Relaxed structures: I41/amd TiO2(112) on F-43m AlAs(110)

3 cells of TiO2(112) on 4 of AlAs(110), with [11-1] along [001]; the film is strained by +3.8% and −0.2% in the plane and −1.9% along its normal. The learned potential PET-MAD placed the film on the substrate, for up to three pairs of terminations. DFT then relaxed up to 6 Å on each side of the interface, with the rest of the substrate held and the rest of the film rigid, and the same atoms of each slab alone.

The strained slab of I41/amd TiO2(112) alone (96 O and 48 Ti atoms), relaxed in r2SCAN+rVV10:
144
Lattice="0 5.6672 0 -16.0292 0 0 0 0 32" pbc="T T F"
O -15.294 2.476 7.088
O -9.951 2.476 7.088
O -4.608 2.476 7.088
O -14.126 5.31 7.087
O -8.783 5.31 7.087
O -3.439 5.31 7.087
Ti -14.288 1.182 8.037
Ti -8.945 1.182 8.037
Ti -3.602 1.182 8.037
Ti -15.131 4.015 8.037
Ti -9.788 4.016 8.037
Ti -4.444 4.016 8.037
O -15.481 0.318 9.017
O -10.138 0.318 9.016
O -4.795 0.318 9.016
O -13.936 3.152 9.015
O -8.593 3.152 9.015
O -3.25 3.151 9.015
O -12.75 1 9.303
O -7.408 1 9.303
O -2.065 1 9.303
O -11.325 3.834 9.303
O -5.982 3.834 9.304
O -0.639 3.834 9.303
Ti -12.598 2.703 10.295
Ti -7.255 2.703 10.296
Ti -1.912 2.704 10.296
Ti -11.478 5.537 10.294
Ti -6.135 5.537 10.294
Ti -0.792 5.538 10.294
O -11.325 1.664 11.219
O -5.982 1.664 11.219
O -0.639 1.664 11.219
O -12.751 4.498 11.22
O -7.408 4.498 11.22
O -2.064 4.498 11.22
O -13.979 2.402 11.648
O -8.636 2.402 11.648
O -3.293 2.402 11.648
O -15.439 5.235 11.648
O -10.096 5.235 11.648
O -4.753 5.235 11.648
Ti -15.338 1.335 12.57
Ti -9.995 1.335 12.57
Ti -4.652 1.335 12.57
Ti -14.082 4.17 12.567
Ti -8.739 4.17 12.567
Ti -3.396 4.17 12.567
O -13.997 0.278 13.497
O -8.654 0.278 13.497
O -3.311 0.278 13.497
O -15.423 3.112 13.495
O -10.079 3.112 13.495
O -4.736 3.112 13.495
O -11.329 1.032 13.928
O -5.986 1.032 13.928
O -0.643 1.032 13.928
O -12.75 3.864 13.93
O -7.407 3.864 13.93
O -2.063 3.864 13.93
Ti -11.41 2.808 14.856
Ti -6.067 2.808 14.856
Ti -0.724 2.808 14.856
Ti -12.667 5.64 14.858
Ti -7.324 5.64 14.858
Ti -1.98 5.64 14.858
O -12.751 1.75 15.783
O -7.408 1.75 15.783
O -2.065 1.75 15.783
O -11.326 4.583 15.786
O -5.983 4.583 15.786
O -0.64 4.583 15.786
O -15.421 2.502 16.219
O -10.078 2.502 16.219
O -4.735 2.502 16.219
O -14 5.337 16.217
O -8.657 5.337 16.217
O -3.314 5.337 16.217
Ti -14.082 1.446 17.144
Ti -8.739 1.446 17.144
Ti -3.396 1.446 17.144
Ti -15.338 4.277 17.147
Ti -9.995 4.277 17.147
Ti -4.652 4.277 17.147
O -15.423 0.388 18.072
O -10.079 0.388 18.072
O -4.736 0.388 18.072
O -13.997 3.221 18.074
O -8.654 3.221 18.074
O -3.311 3.221 18.074
O -12.75 1.14 18.507
O -7.407 1.14 18.507
O -2.063 1.14 18.507
O -11.329 3.975 18.506
O -5.986 3.975 18.506
O -0.643 3.975 18.506
Ti -11.41 0.083 19.433
Ti -6.067 0.083 19.433
Ti -0.724 0.083 19.433
Ti -12.667 2.915 19.436
Ti -7.324 2.915 19.436
Ti -1.98 2.915 19.436
O -11.306 1.843 20.352
O -5.963 1.843 20.352
O -0.62 1.843 20.352
O -12.768 4.675 20.351
O -7.425 4.675 20.351
O -2.082 4.675 20.351
O -13.987 2.582 20.782
O -8.643 2.582 20.782
O -3.3 2.582 20.782
O -15.432 5.417 20.782
O -10.089 5.417 20.782
O -4.746 5.417 20.782
Ti -15.251 1.533 21.7
Ti -9.908 1.533 21.7
Ti -4.564 1.533 21.7
Ti -14.171 4.367 21.701
Ti -8.827 4.367 21.701
Ti -3.484 4.367 21.701
O -13.967 0.421 22.667
O -8.624 0.421 22.667
O -3.281 0.421 22.667
O -15.451 3.256 22.664
O -10.108 3.256 22.664
O -4.765 3.256 22.664
O -11.225 1.101 23.013
O -5.882 1.101 23.013
O -0.539 1.101 23.013
O -12.849 3.934 23.01
O -7.506 3.934 23.01
O -2.163 3.934 23.01
Ti -12.439 0.208 23.948
Ti -7.096 0.208 23.948
Ti -1.753 0.208 23.948
Ti -11.64 3.042 23.949
Ti -6.297 3.042 23.949
Ti -0.954 3.042 23.949
O -12.642 1.742 24.906
O -7.299 1.742 24.906
O -1.956 1.742 24.906
O -11.436 4.576 24.907
O -6.093 4.576 24.907
O -0.75 4.576 24.907
